Relaxed surfaces of Mg3Zn7Li10N10 (C222)

Miller indices refer to the conventional cell with roughly a = 24.4 Å, b = 4.9 Å, c = 4.9 Å. A slab's termination, or an adsorbate's site, needn't be the most stable one. Unless it was free, the lattice is the bulk crystal's, which may come from another functional.

A (511) slab (40 Li, 12 Mg, 40 N and 28 Zn atoms), relaxed in r2SCAN with the first 60 atoms held:
120
Lattice="6.9142 0 0 1.7339 14.9717 0 0 0 24.2541" pbc="T T F"
Li 6.908 0.001 10.023
Li 1.723 2.994 10.022
Li 5.18 2.988 10.018
Li 3.453 5.991 10.024
Li 6.91 5.991 10.024
Li 1.725 8.994 10.03
Li 5.182 8.988 10.026
Li 3.455 11.922 9.983
Li 6.912 11.981 10.024
Li 3.451 0.06 10.065
N 1.724 0.995 10.736
N 5.177 1.005 10.722
N 3.459 4.002 10.733
N 6.902 4.001 10.735
N 1.725 6.987 10.719
N 5.18 6.979 10.731
N 3.445 9.986 10.728
N 6.92 9.983 10.732
N 1.732 12.975 10.734
N 5.178 12.981 10.725
Zn 3.451 2.017 11.448
Zn 6.908 1.998 11.434
Zn 1.723 4.993 11.435
Mg 5.18 4.993 11.435
Zn 3.453 7.989 11.436
Zn 6.91 7.969 11.422
Mg 1.725 10.999 11.447
Zn 5.182 10.985 11.438
Mg 3.455 13.959 11.423
Zn 6.912 13.973 11.433
Li 1.721 0.993 12.841
Li 5.178 0.998 12.845
Li 3.451 3.995 12.847
Li 6.908 3.995 12.847
Li 1.723 6.992 12.848
Li 6.91 9.926 12.806
Li 3.453 9.985 12.847
Li 5.182 12.977 12.846
Li 5.18 6.998 12.853
Li 1.725 13.036 12.888
N 5.18 4.991 13.542
N 1.719 10.985 13.548
N 3.452 13.981 13.545
N 3.443 2.005 13.558
N 6.914 2.006 13.556
N 1.721 4.983 13.553
N 3.461 7.988 13.555
N 6.9 7.99 13.551
N 5.187 10.979 13.557
N 6.913 13.971 13.559
Zn 3.451 5.973 14.245
Mg 6.91 11.963 14.246
Zn 3.449 0.002 14.257
Zn 6.906 0.022 14.271
Mg 1.721 2.997 14.258
Zn 5.178 2.997 14.258
Zn 6.908 5.993 14.259
Zn 1.723 8.99 14.261
Mg 5.18 9.003 14.27
Zn 3.453 11.977 14.256
Li 6.983 13.929 7.024
Li 3.396 2.018 7.072
Li 6.959 2.04 7.076
Li 1.719 4.938 7.073
Li 5.184 4.993 7.109
Li 3.506 7.996 7.06
Li 6.863 8.018 7.071
Li 5.179 10.939 7.081
Li 1.728 10.983 7.111
Li 3.411 14.012 7.067
N 3.438 0.019 7.919
N 1.719 3.006 7.93
N 5.185 3.01 7.933
N 3.46 5.988 7.93
N 6.904 5.989 7.933
N 1.722 8.989 7.926
N 5.185 8.979 7.925
N 3.455 11.961 7.931
N 6.918 11.977 7.925
N 1.733 14.968 7.919
Zn 1.729 0.984 8.527
Mg 5.172 0.997 8.533
Zn 3.464 4.001 8.528
Zn 6.897 4.006 8.539
Mg 1.725 6.991 8.549
Zn 5.183 6.975 8.535
Zn 3.442 9.968 8.516
Zn 6.923 9.994 8.533
Zn 1.737 12.969 8.535
Mg 5.183 13.002 8.554
Li 3.518 1.963 15.668
Li 6.839 1.974 15.674
Li 5.178 5.009 15.655
Li 1.721 5.092 15.666
Li 6.98 7.942 15.673
Li 3.374 7.95 15.651
Li 1.8 10.935 15.671
Li 5.118 11.002 15.712
Li 3.452 13.972 15.652
Li 6.911 14.041 15.661
N 1.719 2.996 16.429
N 5.178 8.996 16.438
N 6.904 11.989 16.429
N 3.458 0.016 16.489
N 6.897 0.009 16.486
N 5.178 2.985 16.487
N 3.439 5.994 16.47
N 6.914 5.996 16.48
N 1.732 8.976 16.488
N 3.456 11.974 16.492
Zn 6.915 9.973 16.948
Zn 1.718 1.006 16.961
Zn 3.447 4.003 16.953
Zn 6.908 4.007 16.957
Zn 5.174 7.008 16.976
Zn 1.722 12.969 16.961
Zn 5.181 12.998 16.981
Mg 5.18 1.001 17.241
Mg 3.459 9.949 17.234
Mg 1.721 6.996 17.274

A (011) slab (60 Li, 18 Mg, 60 N and 42 Zn atoms), relaxed in r2SCAN with the first 60 atoms held:
180
Lattice="6.9142 0 0 0 24.4502 0 0 0 22.9802" pbc="T T F"
Li 1.725 0 10.626
Li 5.182 0 10.626
N 3.455 1.215 10.619
N 6.91 1.215 10.633
Zn 1.725 2.422 10.626
Zn 5.182 2.446 10.626
Li 1.725 4.819 10.626
Li 5.182 4.891 10.626
N 0.002 6.113 10.631
N 3.449 6.113 10.621
Mg 1.725 7.314 10.626
Zn 5.182 7.331 10.626
Li 1.725 9.77 10.626
Li 5.182 9.777 10.626
N 0.004 11.01 10.625
N 3.447 11.01 10.627
Mg 1.725 12.225 10.626
Zn 5.182 12.225 10.626
Li 1.725 14.68 10.626
Li 5.182 14.673 10.626
N 0.006 15.894 10.628
N 3.445 15.894 10.624
Mg 1.725 17.136 10.626
Zn 5.182 17.119 10.626
Li 1.725 19.631 10.626
Li 5.182 19.559 10.626
N 3.452 20.782 10.617
N 6.913 20.782 10.635
Zn 1.725 22.028 10.626
Zn 5.182 22.004 10.626
N 1.722 8.557 12.346
N 1.725 13.44 12.348
N 1.719 18.338 12.349
Zn 3.453 0 12.354
Mg 6.91 0 12.354
Li 3.453 2.448 12.354
Li 6.91 2.455 12.354
N 1.716 3.669 12.352
N 5.19 3.669 12.356
Zn 3.453 4.894 12.354
Mg 6.91 4.911 12.354
Li 3.453 7.334 12.354
Li 6.91 7.406 12.354
N 5.183 8.557 12.363
Zn 3.453 9.779 12.354
Zn 6.91 9.803 12.354
Li 3.453 12.225 12.354
Li 6.91 12.225 12.354
N 5.18 13.44 12.361
Zn 6.91 14.648 12.354
Zn 3.453 14.671 12.354
Li 6.91 17.044 12.354
Li 3.453 17.116 12.354
N 5.187 18.338 12.36
Mg 6.91 19.539 12.354
Zn 3.453 19.556 12.354
Li 3.453 22.002 12.354
Li 6.91 21.995 12.354
N 1.717 23.236 12.355
N 5.188 23.236 12.353
Li 5.171 19.991 6.395
Li 5.247 0.107 6.663
Li 1.695 4.963 6.671
Li 1.661 0.078 6.756
Li 5.313 4.806 6.931
Li 1.733 9.746 6.902
Li 1.721 14.658 6.91
Li 1.573 19.555 6.879
Li 5.18 9.835 7.105
Li 5.188 14.795 7.093
N 3.45 1.283 7.207
N 6.911 1.269 7.205
N 0.005 6.113 7.201
N 3.436 6.148 7.195
Mg 5.174 7.167 7.189
N 3.461 11.029 7.237
N 6.904 11.025 7.238
Mg 5.184 12.121 7.185
N 3.476 15.941 7.249
N 6.906 15.946 7.24
Mg 5.193 17.086 7.231
N 3.486 20.89 7.193
N 6.886 20.864 7.192
Zn 5.171 2.232 7.433
Zn 1.732 2.262 7.417
Zn 1.725 7.094 7.417
Zn 1.724 11.964 7.4
Zn 1.735 16.883 7.407
Zn 1.738 21.811 7.367
Zn 5.187 21.901 7.496
Mg 3.457 0.015 8.801
Zn 6.912 0.029 8.825
Zn 0.04 4.921 8.842
Mg 3.436 4.923 8.808
N 5.185 8.564 8.802
N 5.185 13.467 8.808
Zn 3.433 14.673 8.847
N 1.721 18.363 8.846
Mg 3.486 19.555 8.769
Zn 6.848 19.574 8.812
N 1.732 3.657 8.901
N 5.183 3.686 8.859
Li 3.499 7.439 8.916
Li 6.858 7.379 8.925
N 1.723 8.549 8.878
Zn 0.019 9.797 8.852
Zn 3.431 9.818 8.859
Li 3.502 12.271 8.918
Li 6.864 12.275 8.919
N 1.724 13.437 8.868
Zn 0.02 14.699 8.855
Li 6.878 17.162 8.94
N 5.18 18.332 8.893
N 1.728 23.238 8.859
N 5.186 23.265 8.92
Li 3.45 2.503 8.99
Li 6.912 2.512 8.978
Li 3.508 17.088 8.95
Li 3.423 22.044 8.998
Li 0.033 22.063 8.99
Li 1.757 4.936 14.041
Li 5.127 4.863 14.03
Li 1.688 9.837 13.99
Li 5.212 9.819 13.982
Li 1.723 14.737 14.002
Li 5.185 14.729 13.99
Li 1.772 0.049 14.062
Li 5.133 0.046 14.062
N 6.911 1.212 14.112
Zn 5.202 2.447 14.133
Zn 1.701 2.474 14.125
N 0 6.138 14.134
N 3.456 6.106 14.087
N 3.45 11.039 14.06
N 6.908 11.013 14.121
N 3.452 15.911 14.121
N 6.903 15.883 14.08
Zn 1.681 17.146 14.138
Li 1.777 19.605 14.056
Li 5.137 19.665 14.064
N 6.912 20.774 14.102
Zn 1.702 22.023 14.128
Zn 5.204 22.043 14.122
N 3.45 1.242 14.173
Zn 1.787 7.349 14.168
Mg 5.149 7.33 14.211
Mg 5.179 12.24 14.179
Zn 1.723 12.254 14.155
Mg 5.199 17.148 14.172
N 3.45 20.789 14.178
Zn 3.448 9.676 15.485
Zn 3.464 14.457 15.547
Zn 6.9 4.658 15.573
Zn 6.897 9.586 15.614
Zn 6.904 14.488 15.563
Zn 6.911 19.319 15.563
Zn 6.912 24.189 15.58
N 1.729 3.72 15.74
N 5.16 3.716 15.731
Mg 3.442 4.861 15.75
N 1.731 23.25 15.743
N 5.174 23.254 15.743
N 1.749 8.639 15.788
N 5.15 8.664 15.787
N 1.725 13.494 15.775
N 5.185 13.508 15.773
N 1.717 18.339 15.78
N 5.2 18.374 15.786
Mg 3.461 19.392 15.791
Mg 3.451 24.346 15.796
Li 3.447 2.57 15.887
Li 3.456 22.06 15.875
Li 3.322 17.031 16.049
Li 0 2.433 16.07
Li 0.148 7.33 16.101
Li 6.902 21.971 16.078
Li 0.06 12.303 16.225
Li 3.388 12.332 16.318
Li 0.026 17.189 16.31
Li 3.464 7.766 16.585

A (311) slab (40 Li, 12 Mg, 40 N and 28 Zn atoms), relaxed in r2SCAN with the first 48 atoms held:
120
Lattice="6.9142 0 0 -1.7254 13.2795 0 0 0 27.3769" pbc="T T F"
Zn 1.725 0.205 11.289
Zn 5.182 0.227 11.298
N -0.008 9.461 11.461
N 3.463 9.462 11.459
Li -0.002 5.402 11.615
Li 3.455 5.468 11.643
Zn 1.727 10.579 11.934
Mg 5.185 10.579 11.934
N 1.728 6.524 12.101
N 5.182 6.531 12.085
Li 1.725 2.412 12.225
Li 5.182 2.478 12.253
Zn -0.002 7.652 12.57
Zn 3.455 7.674 12.579
N 0.002 3.6 12.734
N 3.449 3.604 12.725
Li 1.727 12.833 12.89
Li 5.185 12.84 12.893
Mg 1.725 4.709 13.199
Zn 5.182 4.724 13.205
N 1.716 0.678 13.365
N 5.19 0.677 13.368
Li -0.002 9.904 13.525
Li 3.455 9.904 13.525
Zn 3.453 1.806 13.845
Mg -0.004 1.821 13.852
N 1.725 11.02 14.006
N 5.185 11.025 13.993
Li 1.725 6.969 14.158
Li 5.182 6.976 14.161
Zn 3.455 12.135 14.471
Zn -0.002 12.157 14.481
N 0.004 8.112 14.641
N 3.447 8.111 14.643
Li -0.004 4.118 14.826
Li 3.453 4.052 14.798
Mg 1.725 9.229 15.117
Zn 5.182 9.229 15.117
N 1.722 5.181 15.267
N 5.183 5.174 15.283
Li 1.723 1.128 15.435
Li 5.18 1.062 15.407
Zn -0.004 6.324 15.762
Zn 3.453 6.302 15.753
N -0.01 2.254 15.908
N 3.457 2.25 15.917
Li 1.725 11.49 16.075
Li 5.182 11.483 16.073
Li -0.097 12.391 6.978
Li 3.567 12.37 6.971
N -0.002 0.32 7.735
N 3.449 0.365 7.745
Li 1.726 9.547 7.686
Li 5.188 9.614 7.718
Zn 5.178 1.147 8.17
Zn 1.725 1.165 8.185
Li 0.05 6.743 8.303
Li 3.404 6.734 8.298
N -0.006 10.766 8.304
N 3.465 10.764 8.303
Mg 1.73 11.855 8.729
Li 5.233 3.93 8.828
Li 1.692 4.017 8.845
Zn 5.188 11.831 8.77
N 1.725 7.879 8.919
N 5.189 7.888 8.923
Zn -0.011 8.975 9.305
Zn 3.468 8.972 9.302
N -0.002 4.981 9.544
N 3.452 4.998 9.54
Li -0.007 0.882 9.766
Li 3.456 0.89 9.765
Zn 1.739 6.093 9.976
Mg 5.176 6.097 9.967
N 5.183 2.026 10.147
N 1.727 2.013 10.161
Li 0.009 11.211 10.337
Li 3.449 11.22 10.339
Zn 0.005 3.191 10.524
Mg 3.451 3.213 10.549
Li 1.727 8.345 10.937
Li 5.186 8.343 10.937
N 1.731 12.369 10.868
N 5.183 12.379 10.904
Zn 1.732 3.356 16.278
Mg 5.179 3.353 16.355
N -0.005 12.627 16.589
N 3.452 12.624 16.583
Li -0.066 8.627 16.739
Li 3.515 8.611 16.736
Zn -0.009 0.437 16.923
Mg 3.448 0.467 17.04
Li 1.723 5.56 17.294
Li 5.179 5.617 17.279
N 1.721 9.636 17.278
N 5.182 9.637 17.395
Zn 0.019 10.819 17.813
Zn 3.426 10.806 17.81
Li 0.095 2.661 17.944
N -0.004 6.726 17.873
N 3.451 6.736 17.871
Li 3.373 2.756 17.961
Zn 1.72 7.783 18.105
Mg 5.184 7.779 18.369
N 1.727 3.872 18.528
N 5.173 3.881 18.458
Li -0.122 13.119 18.585
Li 3.56 13.099 18.589
Zn -0.004 4.913 18.788
Zn 3.446 4.952 18.81
N 3.447 1.06 19.103
N 0.004 1.046 19.202
Zn 5.184 2.063 19.384
Li 5.179 10.334 19.505
Mg 1.739 2.111 19.664
Li 1.722 10.21 19.726
N -0.02 11.492 19.762
N 3.455 11.477 19.759
Zn 1.723 12.487 19.973
Mg 5.165 12.544 20.306

A (111) slab (30 Li, 9 Mg, 30 N and 21 Zn atoms), relaxed in r2SCAN with the first 34 atoms held:
90
Lattice="6.9142 0 0 1.7296 12.3467 0 0 0 24.2477" pbc="T T F"
Mg 1.725 6.516 10.239
Zn 5.182 6.533 10.242
Li 1.725 8.948 10.583
Li 5.182 8.955 10.584
N 3.447 10.176 10.758
N 6.918 10.176 10.756
Mg 1.725 11.379 10.927
Zn 5.182 11.379 10.927
Li 3.453 1.456 11.27
Li 6.91 1.463 11.271
N 1.716 2.665 11.438
N 5.19 2.664 11.442
Zn 3.453 3.878 11.612
Mg 6.91 3.894 11.614
Li 3.453 6.294 11.954
Li 6.91 6.365 11.964
N 1.722 7.505 12.116
N 5.183 7.503 12.133
Zn 3.453 8.714 12.296
Zn 6.91 8.738 12.299
Li 3.453 11.137 12.638
Li 6.91 11.137 12.638
N 5.18 12.338 12.815
N 8.64 12.34 12.802
Zn 1.723 1.212 12.981
Zn 5.18 1.189 12.977
Li 1.723 3.633 13.323
Li 5.18 3.562 13.313
N 3.457 4.842 13.499
N 6.904 4.843 13.489
Zn 1.723 6.049 13.665
Mg 5.18 6.032 13.662
Li 1.723 8.471 14.007
Li 5.18 8.464 14.006
Li 1.727 9.071 7.054
Li 5.186 9.116 7.09
N 3.461 10.538 7.389
N 6.904 10.517 7.398
Zn 1.72 11.352 7.549
Mg 5.188 11.544 7.492
Li 6.907 1.838 7.621
Li 3.456 1.953 7.771
N 1.741 3.13 8.11
N 5.173 3.134 8.104
Mg 3.458 4.233 8.228
Zn 6.913 4.026 8.375
Li 6.871 6.822 8.433
Li 3.486 6.97 8.492
N 1.735 7.959 8.767
N 5.183 7.967 8.762
Zn 6.926 9.144 8.881
Zn 3.442 9.209 8.891
Li 3.455 11.637 9.188
Li 6.909 11.615 9.196
N 3.455 0.444 9.282
N 6.908 0.437 9.351
Zn 1.701 1.651 9.495
Zn 5.206 1.665 9.502
Li 1.765 4.057 9.932
Li 5.151 4.126 9.934
N 3.451 5.322 10.049
N 6.914 5.31 10.075
N 3.452 9.662 14.281
N 6.908 9.657 14.284
Zn 1.723 10.899 14.439
Mg 5.181 10.887 14.461
Li 3.45 1.033 14.616
Li 6.911 1.029 14.627
N 1.721 2.216 14.938
N 5.177 2.19 14.889
Zn 6.873 3.385 15.136
Mg 3.473 3.404 15.159
Li 6.986 5.727 15.352
Li 3.381 5.8 15.365
N 5.175 7.052 15.538
Zn 3.452 8.109 15.545
Zn 6.907 8.081 15.538
N 1.724 7.056 15.609
Zn 1.732 0.6 16.158
Zn 5.172 0.611 16.155
N 1.723 11.933 16.206
N 5.182 11.949 16.207
Li 3.385 10.714 16.497
Li 6.973 10.714 16.484
N 3.447 4.501 16.906
N 6.913 4.477 16.908
Zn 5.173 5.499 16.879
Li 1.643 3.204 17.015
Mg 1.73 5.609 17.144
Li 5.233 3.26 17.268

A (510) slab (60 Li, 18 Mg, 60 N and 42 Zn atoms), relaxed in r2SCAN:
180
Lattice="9.7752 0 0 0 17.2899 0 0 0 24.7941" pbc="T T F"
Li 9.705 1.677 7.049
Li 9.706 5.229 7.042
Li 9.74 12.089 6.998
Li 9.696 15.635 7.045
Li 9.716 8.592 7.052
N 1.267 0.003 7.327
N 1.315 3.457 7.349
N 1.273 6.914 7.332
N 1.321 10.368 7.341
N 1.319 13.829 7.335
Zn 2.259 1.728 7.432
Zn 2.257 5.186 7.433
Zn 2.273 8.639 7.428
Zn 2.281 12.101 7.429
Zn 2.252 15.563 7.423
Li 7.426 0.007 8.724
Li 7.421 6.921 8.738
Li 7.505 13.832 8.746
Li 7.504 3.457 8.754
Li 7.504 10.355 8.781
Zn 9.758 0.003 8.899
N 8.611 1.736 8.906
Mg 0.049 3.458 8.937
Mg 4.763 3.453 8.906
N 8.61 5.179 8.909
Zn 9.752 6.905 8.887
N 8.616 8.643 8.916
Mg 0.056 10.373 8.939
Mg 4.76 10.388 8.948
N 8.633 12.099 8.904
Mg 0.047 13.832 8.919
Mg 4.758 13.852 8.896
N 8.612 15.561 8.897
N 3.662 1.725 8.998
N 3.659 5.174 8.994
N 3.682 8.629 8.985
N 3.68 12.117 8.985
N 3.653 15.572 8.996
Li 2.424 3.456 9.087
Li 2.343 6.916 9.068
Zn 4.652 6.88 9.119
Li 2.425 10.364 9.07
Li 2.423 13.838 9.074
Li 2.348 17.287 9.055
Zn 4.653 17.288 9.149
Zn 7.364 1.735 10.5
N 6.121 3.454 10.494
Zn 7.358 5.181 10.5
Zn 7.39 8.631 10.53
N 6.111 10.373 10.528
Zn 7.362 12.111 10.48
N 6.125 13.838 10.478
Zn 7.358 15.557 10.485
N 6.1 0 10.575
Li 0.025 1.679 10.646
N 6.099 6.905 10.578
Li 0.042 8.57 10.631
Li 4.966 8.638 10.609
Li 0.02 15.606 10.64
Li 4.943 1.802 10.677
N 1.247 3.455 10.741
Li 4.938 5.106 10.702
Li 0.024 5.241 10.65
N 1.262 10.371 10.739
Li 0.022 12.121 10.688
Li 4.934 12.197 10.675
N 1.242 13.838 10.737
Li 4.937 15.474 10.692
N 1.254 0 10.773
Zn 2.445 1.715 10.804
Zn 2.446 5.192 10.812
N 1.267 6.909 10.786
Zn 2.459 8.636 10.811
Zn 2.451 12.099 10.781
Zn 2.441 15.573 10.803
Li 7.363 10.38 12.246
Li 7.352 17.286 12.247
N 8.573 1.723 12.345
Li 7.285 3.459 12.273
Zn 9.706 3.456 12.306
Li 7.361 6.901 12.278
N 8.596 8.632 12.35
Mg 4.911 10.377 12.338
N 8.583 12.104 12.344
Li 7.285 13.834 12.255
Zn 9.712 13.852 12.331
N 8.571 15.569 12.344
Mg 4.899 -0.002 12.36
N 3.696 5.182 12.45
N 8.577 5.185 12.359
Mg 4.905 6.929 12.391
N 3.709 8.654 12.444
Mg 0.017 10.357 12.403
N 3.689 12.101 12.435
N 3.686 15.563 12.449
Mg 0.011 17.288 12.434
Li 2.464 0 12.547
N 3.684 1.717 12.451
Zn 4.825 3.434 12.463
Li 2.398 3.452 12.539
Mg 0.023 6.909 12.456
Li 2.475 6.906 12.549
Li 2.474 10.385 12.516
Li 2.397 13.827 12.521
Zn 4.819 13.83 12.488
Zn 7.329 1.713 13.992
Zn 7.339 5.187 14.013
Zn 7.347 8.65 13.983
N 6.154 10.377 14.008
Zn 7.334 12.094 13.982
Zn 7.333 15.571 13.99
N 6.142 17.286 14.021
Li 0.049 1.812 14.102
N 6.13 3.448 14.057
Li 0.047 5.089 14.119
Li 4.909 5.165 14.106
N 6.149 6.915 14.055
Li 4.911 12.045 14.144
Li 0.051 12.18 14.092
N 6.134 13.831 14.053
Li 0.055 15.484 14.117
Li 4.912 15.607 14.148
Li 4.907 1.68 14.155
Li 0.078 8.648 14.185
Li 4.93 8.716 14.163
N 1.211 10.381 14.216
N 1.212 17.286 14.219
Zn 2.47 1.729 14.309
N 1.237 3.448 14.316
Zn 2.475 5.175 14.314
N 1.223 6.913 14.266
Zn 2.502 8.655 14.264
Zn 2.471 12.105 14.295
N 1.233 13.832 14.3
Zn 2.477 15.551 14.294
Zn 9.54 17.288 15.645
Li 7.235 -0.001 15.739
Li 7.311 3.448 15.72
Li 7.313 6.922 15.725
Li 7.231 10.37 15.726
Zn 9.539 10.406 15.675
Li 7.311 13.83 15.707
N 8.541 1.714 15.798
N 8.568 5.169 15.809
Mg 9.647 6.898 15.846
N 8.57 8.657 15.809
N 8.546 12.112 15.8
N 8.549 15.561 15.796
N 3.724 1.725 15.897
Mg 9.646 3.434 15.898
Mg 4.934 3.454 15.875
N 3.745 5.187 15.89
Mg 4.944 6.913 15.855
N 3.728 8.643 15.878
Zn 4.864 10.381 15.908
N 3.722 12.107 15.885
Mg 4.937 13.828 15.857
Mg 9.651 13.833 15.888
N 3.724 15.55 15.888
Zn 4.87 17.283 15.895
Li 2.617 3.454 16.048
Li 2.616 6.931 16.013
Li 2.617 13.829 16.04
Li 2.533 10.365 16.056
Li 2.539 17.279 16.07
Zn 7.14 1.723 17.372
Zn 7.169 5.185 17.365
Zn 7.161 8.647 17.366
Zn 7.145 12.1 17.361
N 6.202 13.829 17.445
Zn 7.147 15.558 17.362
N 6.207 3.457 17.459
N 6.209 6.918 17.454
N 6.161 10.372 17.463
N 6.155 17.283 17.467
Li 4.808 1.651 17.749
Li 4.829 8.694 17.742
Li 4.817 15.609 17.745
Li 4.852 5.197 17.796
Li 4.818 12.057 17.752
